Relaxed structures: Im-3m W(110) on P3221 SiO2(10-10)

11 cells of W(110) on 3 of SiO2(10-10), with [1-13] along [0001]; the film is strained by +2.8% and −1.3% in the plane and −0.4% along its normal. The learned potential PET-MAD placed the film on the substrate, for up to three pairs of terminations. DFT then relaxed up to 6 Å on each side of the interface, with the rest of the substrate held and the rest of the film rigid, and the same atoms of each slab alone.

The interface (O90Si45W66), relaxed in r2SCAN+rVV10:
201
Lattice="0 5.3827 0 -14.622 0 0 0 0 48" pbc="T T F"
O -10.149 4.505 7.154
O -5.275 4.505 7.154
O -0.401 4.505 7.154
Si -9.779 3.753 8.405
Si -4.905 3.753 8.405
Si -0.031 3.753 8.405
O -10.487 2.419 8.947
O -5.613 2.419 8.947
O -0.739 2.419 8.947
O -13.547 4.196 9.501
O -8.673 4.196 9.501
O -3.799 4.196 9.501
O -12.494 1.178 10.091
O -7.62 1.178 10.091
O -2.746 1.178 10.091
Si -11.027 1.794 10.337
Si -6.153 1.794 10.337
Si -1.279 1.794 10.337
Si -13.462 5.38 10.613
Si -8.588 5.38 10.613
Si -3.714 5.38 10.613
O -10.067 0.599 10.843
O -5.193 0.599 10.843
O -0.319 0.599 10.843
O -11.06 2.972 11.439
O -6.186 2.972 11.439
O -1.312 2.972 11.439
O -12.926 4.76 11.996
O -8.052 4.76 11.996
O -3.178 4.76 11.996
Si -12.003 3.579 12.599
Si -7.129 3.579 12.599
Si -2.255 3.579 12.599
O -12.946 2.396 13.164
O -8.072 2.396 13.164
O -3.198 2.396 13.164
O -11.078 4.193 13.764
O -6.204 4.193 13.764
O -1.33 4.193 13.764
O -10.093 1.19 14.333
O -5.219 1.19 14.333
O -0.345 1.19 14.333
Si -13.49 1.794 14.558
Si -8.616 1.794 14.558
Si -3.742 1.794 14.558
Si -11.053 0 14.859
Si -6.179 0 14.859
Si -1.305 0 14.859
O -12.53 0.604 15.084
O -7.656 0.604 15.084
O -2.782 0.604 15.084
O -13.515 2.984 15.653
O -8.641 2.984 15.653
O -3.767 2.984 15.653
O -10.51 4.779 16.251
O -5.636 4.779 16.251
O -0.762 4.779 16.251
Si -14.449 3.588 16.819
Si -9.575 3.588 16.819
Si -4.701 3.588 16.819
O -10.51 2.398 17.387
O -5.636 2.398 17.387
O -0.762 2.398 17.387
O -13.515 4.193 17.985
O -8.641 4.193 17.985
O -3.767 4.193 17.985
O -12.53 1.19 18.554
O -7.656 1.19 18.554
O -2.782 1.19 18.554
Si -11.053 1.794 18.779
Si -6.179 1.794 18.779
Si -1.305 1.794 18.779
Si -13.49 0 19.08
Si -8.616 0 19.08
Si -3.742 0 19.08
O -10.093 0.604 19.305
O -5.219 0.604 19.305
O -0.345 0.604 19.305
O -11.078 2.984 19.874
O -6.204 2.984 19.874
O -1.33 2.984 19.874
O -12.947 4.779 20.472
O -8.073 4.779 20.472
O -3.199 4.779 20.472
Si -12.012 3.588 21.04
Si -7.138 3.588 21.04
Si -2.264 3.588 21.04
O -12.947 2.398 21.608
O -8.073 2.398 21.608
O -3.199 2.398 21.608
O -11.078 4.193 22.206
O -6.204 4.193 22.206
O -1.33 4.193 22.206
O -10.093 1.19 22.775
O -5.219 1.19 22.775
O -0.345 1.19 22.775
Si -13.49 1.794 23
Si -8.616 1.794 23
Si -3.742 1.794 23
Si -1.3 0.01 23.288
Si -11.047 5.38 23.304
Si -6.181 5.38 23.303
O -12.523 0.603 23.514
O -7.656 0.603 23.523
O -2.781 0.602 23.524
O -8.634 2.985 24.09
O -3.791 2.982 24.089
O -13.566 2.937 24.154
O -5.668 4.749 24.704
O -10.498 4.769 24.696
O -0.666 4.882 24.667
Si -4.752 3.532 25.254
Si -14.483 3.633 25.29
Si -9.589 3.55 25.26
O -10.562 2.338 25.729
O -5.696 2.309 25.776
O -1.062 2.651 25.779
O -8.688 4.039 26.494
O -3.834 4.074 26.453
O -13.579 4.096 26.553
O -12.691 1.158 26.682
O -3.023 1.122 26.821
O -7.731 1.002 26.861
Si -11.205 1.656 27.028
Si -1.573 1.788 27.011
Si -6.287 1.668 27.122
O -0.58 0.563 27.272
Si -13.641 0.071 27.511
O -10.33 0.37 27.582
Si -8.689 5.234 27.625
Si -3.696 5.201 27.628
O -5.257 0.518 27.825
O -11.095 2.694 28.309
O -6.36 2.798 28.301
O -1.6 2.642 28.462
W -3.044 3.921 29.794
W -5.708 4.286 29.805
W -1.747 0.877 29.934
W -12.374 2.842 29.949
W -10.982 5.321 29.915
W -13.592 0.334 30.007
W -4.392 1.33 30.034
W -7.153 1.929 30.03
W -9.688 2.466 29.991
W -0.304 3.367 29.958
W -8.358 4.864 30.06
W -6.359 0.411 32.147
W -11.682 1.395 32.125
W -14.347 1.901 32.146
W -2.362 2.348 32.108
W -5.016 2.876 32.079
W -10.353 3.849 32.143
W -1.057 4.801 32.1
W -3.722 5.296 32.101
W -9.037 0.922 32.183
W -7.671 3.344 32.176
W -12.992 4.32 32.164
W -1.717 0.897 34.346
W -3.031 3.83 34.346
W -13.676 0.415 34.359
W -4.361 1.392 34.354
W -7.011 1.882 34.358
W -9.685 2.376 34.368
W -12.341 2.862 34.369
W -0.38 3.352 34.353
W -5.684 4.329 34.358
W -8.355 4.821 34.377
W -11.018 5.312 34.378
W -6.358 0.413 36.586
W -9.016 0.902 36.586
W -11.675 1.391 36.586
W -14.333 1.881 36.586
W -2.37 2.37 36.586
W -5.028 2.859 36.586
W -7.687 3.349 36.586
W -10.345 3.838 36.586
W -13.004 4.328 36.586
W -1.04 4.817 36.586
W -3.699 5.306 36.586
W -13.667 0.411 38.805
W -1.704 0.9 38.805
W -4.362 1.39 38.805
W -7.021 1.879 38.805
W -9.679 2.369 38.805
W -12.338 2.858 38.805
W -0.374 3.347 38.805
W -3.033 3.837 38.805
W -5.691 4.326 38.805
W -8.35 4.815 38.805
W -11.008 5.305 38.805
W -6.358 0.409 40.943
W -9.016 0.898 40.943
W -11.675 1.388 40.943
W -14.333 1.877 40.943
W -2.37 2.366 40.943
W -5.029 2.856 40.943
W -7.687 3.345 40.943
W -10.346 3.834 40.943
W -13.004 4.324 40.943
W -1.041 4.813 40.943
W -3.699 5.302 40.943

The strained slab of Im-3m W(110) alone (W66), relaxed in r2SCAN+rVV10:
66
Lattice="0 5.3827 0 -14.622 0 0 0 0 24" pbc="T T F"
W -14.186 0.213 6.508
W -2.223 0.702 6.508
W -4.881 1.191 6.508
W -7.54 1.68 6.508
W -10.198 2.17 6.508
W -12.857 2.659 6.507
W -0.893 3.149 6.508
W -3.552 3.638 6.508
W -6.21 4.127 6.507
W -8.869 4.616 6.508
W -11.528 5.106 6.508
W -6.876 0.213 8.653
W -9.535 0.703 8.653
W -12.194 1.192 8.653
W -0.23 1.681 8.653
W -2.889 2.171 8.653
W -5.547 2.66 8.653
W -8.206 3.15 8.653
W -10.864 3.639 8.653
W -13.523 4.128 8.653
W -1.559 4.618 8.653
W -4.218 5.107 8.653
W -14.188 0.214 10.888
W -2.224 0.703 10.888
W -4.883 1.192 10.888
W -7.541 1.682 10.888
W -10.2 2.171 10.888
W -12.858 2.66 10.888
W -0.895 3.15 10.888
W -3.553 3.639 10.888
W -6.212 4.128 10.888
W -8.871 4.618 10.888
W -11.529 5.107 10.888
W -6.877 0.214 13.114
W -9.535 0.704 13.114
W -12.194 1.193 13.114
W -0.23 1.682 13.114
W -2.889 2.171 13.114
W -5.547 2.661 13.114
W -8.206 3.15 13.114
W -10.864 3.639 13.114
W -13.523 4.129 13.114
W -1.56 4.618 13.114
W -4.218 5.108 13.114
W -14.186 0.212 15.332
W -2.223 0.702 15.332
W -4.881 1.191 15.332
W -7.54 1.68 15.332
W -10.198 2.17 15.332
W -12.857 2.659 15.332
W -0.893 3.148 15.332
W -3.552 3.638 15.332
W -6.21 4.127 15.332
W -8.869 4.617 15.332
W -11.527 5.106 15.332
W -6.877 0.21 17.471
W -9.535 0.699 17.471
W -12.194 1.189 17.471
W -0.231 1.678 17.471
W -2.889 2.168 17.471
W -5.548 2.657 17.471
W -8.206 3.146 17.471
W -10.865 3.636 17.471
W -13.523 4.125 17.471
W -1.56 4.614 17.471
W -4.218 5.104 17.471

The interface (O90Si45W66), relaxed in r2SCAN+rVV10:
201
Lattice="0 5.3827 0 -14.622 0 0 0 0 46.08" pbc="T T F"
O -13.638 3.945 6.524
O -8.764 3.945 6.524
O -3.89 3.945 6.524
O -11.87 0.761 6.762
O -6.996 0.761 6.762
O -2.122 0.761 6.762
Si -13.154 5.165 7.313
Si -8.28 5.165 7.313
Si -3.406 5.165 7.313
Si -10.784 1.584 7.531
Si -5.91 1.584 7.531
Si -1.036 1.584 7.531
O -14.216 1.032 7.62
O -9.342 1.032 7.62
O -4.468 1.032 7.62
O -11.064 2.802 8.475
O -6.19 2.802 8.475
O -1.316 2.802 8.475
O -12.652 4.863 8.877
O -7.778 4.863 8.877
O -2.904 4.863 8.877
Si -11.986 3.586 9.573
Si -7.112 3.586 9.573
Si -2.238 3.586 9.573
O -12.996 2.469 10.148
O -8.122 2.469 10.148
O -3.248 2.469 10.148
O -11.05 4.16 10.759
O -6.176 4.16 10.759
O -1.302 4.16 10.759
O -10.09 1.18 11.282
O -5.216 1.18 11.282
O -0.342 1.18 11.282
Si -13.493 1.802 11.527
Si -8.619 1.802 11.527
Si -3.745 1.802 11.527
Si -11.053 0 11.828
Si -6.179 0 11.828
Si -1.305 0 11.828
O -12.53 0.604 12.054
O -7.656 0.604 12.054
O -2.782 0.604 12.054
O -13.515 2.984 12.622
O -8.641 2.984 12.622
O -3.767 2.984 12.622
O -10.51 4.779 13.22
O -5.636 4.779 13.22
O -0.762 4.779 13.22
Si -14.449 3.588 13.788
Si -9.575 3.588 13.788
Si -4.701 3.588 13.788
O -10.51 2.398 14.357
O -5.636 2.398 14.357
O -0.762 2.398 14.357
O -13.515 4.193 14.955
O -8.641 4.193 14.955
O -3.767 4.193 14.955
O -12.53 1.19 15.523
O -7.656 1.19 15.523
O -2.782 1.19 15.523
Si -11.053 1.794 15.749
Si -6.179 1.794 15.749
Si -1.305 1.794 15.749
Si -13.49 0 16.049
Si -8.616 0 16.049
Si -3.742 0 16.049
O -10.093 0.604 16.275
O -5.219 0.604 16.275
O -0.345 0.604 16.275
O -11.078 2.984 16.843
O -6.204 2.984 16.843
O -1.33 2.984 16.843
O -12.947 4.779 17.441
O -8.073 4.779 17.441
O -3.199 4.779 17.441
Si -12.012 3.588 18.009
Si -7.138 3.588 18.009
Si -2.264 3.588 18.009
O -12.947 2.398 18.578
O -8.073 2.398 18.578
O -3.199 2.398 18.578
O -11.078 4.193 19.176
O -6.204 4.193 19.176
O -1.33 4.193 19.176
O -10.093 1.19 19.744
O -5.219 1.19 19.744
O -0.345 1.19 19.744
Si -13.49 1.794 19.97
Si -8.616 1.794 19.97
Si -3.742 1.794 19.97
Si -11.053 0 20.27
Si -6.179 0 20.27
Si -1.305 0 20.27
O -12.53 0.604 20.496
O -7.656 0.604 20.496
O -2.782 0.604 20.496
O -13.515 2.984 21.064
O -8.641 2.984 21.064
O -3.767 2.984 21.064
O -10.487 4.81 21.662
O -5.65 4.75 21.658
O -0.774 4.769 21.662
Si -14.53 3.512 22.192
Si -9.557 3.616 22.229
Si -4.713 3.566 22.245
O -0.898 2.311 22.64
O -5.603 2.345 22.822
O -10.527 2.449 22.768
O -13.622 4.011 23.422
O -8.64 4.215 23.413
O -3.841 4.168 23.459
O -12.55 1.05 23.594
O -7.644 1.221 23.942
O -2.816 1.087 24.035
Si -11.165 1.739 24.055
Si -1.353 1.734 24.083
Si -6.175 1.828 24.246
Si -13.508 5.348 24.31
Si -8.641 0.068 24.463
O -10.142 0.631 24.635
O -0.332 0.594 24.586
Si -3.78 5.304 24.612
O -5.219 0.646 24.857
O -1.316 2.972 25.112
O -11.456 2.818 25.214
O -6.285 3.097 25.25
O -12.853 4.955 25.727
O -8.134 4.936 25.907
O -3.197 4.578 25.962
Si -12.193 3.626 26.396
Si -2.049 3.444 26.48
Si -7.095 3.796 26.504
O -8.231 2.615 26.994
O -3.038 2.161 27.052
O -13.525 2.744 27.13
W -0.449 3.919 28.478
W -13.775 0.975 28.579
W -1.737 1.395 28.61
W -4.447 1.804 28.608
W -9.687 2.784 28.563
W -5.784 4.767 28.601
W -11.001 0.374 28.721
W -7.003 2.303 28.686
W -3.131 4.426 28.681
W -8.415 5.29 28.702
W -12.268 3.363 28.754
W -3.735 0.406 30.792
W -9.037 1.38 30.816
W -11.688 1.849 30.832
W -14.362 2.351 30.764
W -2.395 2.862 30.761
W -5.048 3.313 30.806
W -7.715 3.808 30.81
W -10.364 4.305 30.839
W -13.076 4.808 30.812
W -1.063 5.295 30.805
W -6.369 0.868 30.853
W -11.038 0.395 33.043
W -13.7 0.895 33.034
W -1.732 1.38 33.022
W -4.383 1.87 33.04
W -7.047 2.349 33.049
W -9.708 2.84 33.047
W -12.376 3.338 33.041
W -0.413 3.82 33.024
W -3.058 4.312 33.039
W -5.717 4.795 33.037
W -8.375 5.284 33.051
W -3.726 0.394 35.265
W -6.384 0.883 35.265
W -9.043 1.373 35.265
W -11.701 1.862 35.265
W -14.36 2.352 35.265
W -2.396 2.841 35.265
W -5.055 3.33 35.265
W -7.713 3.82 35.265
W -10.372 4.309 35.265
W -13.031 4.798 35.265
W -1.067 5.288 35.265
W -11.035 0.393 37.483
W -13.694 0.882 37.483
W -1.73 1.371 37.483
W -4.389 1.861 37.483
W -7.047 2.35 37.483
W -9.706 2.839 37.483
W -12.364 3.329 37.483
W -0.401 3.818 37.483
W -3.059 4.307 37.483
W -5.718 4.797 37.483
W -8.377 5.286 37.483
W -3.726 0.39 39.622
W -6.384 0.88 39.622
W -9.043 1.369 39.622
W -11.702 1.858 39.622
W -14.36 2.348 39.622
W -2.397 2.837 39.622
W -5.055 3.326 39.622
W -7.714 3.816 39.622
W -10.372 4.305 39.622
W -13.031 4.794 39.622
W -1.067 5.284 39.622
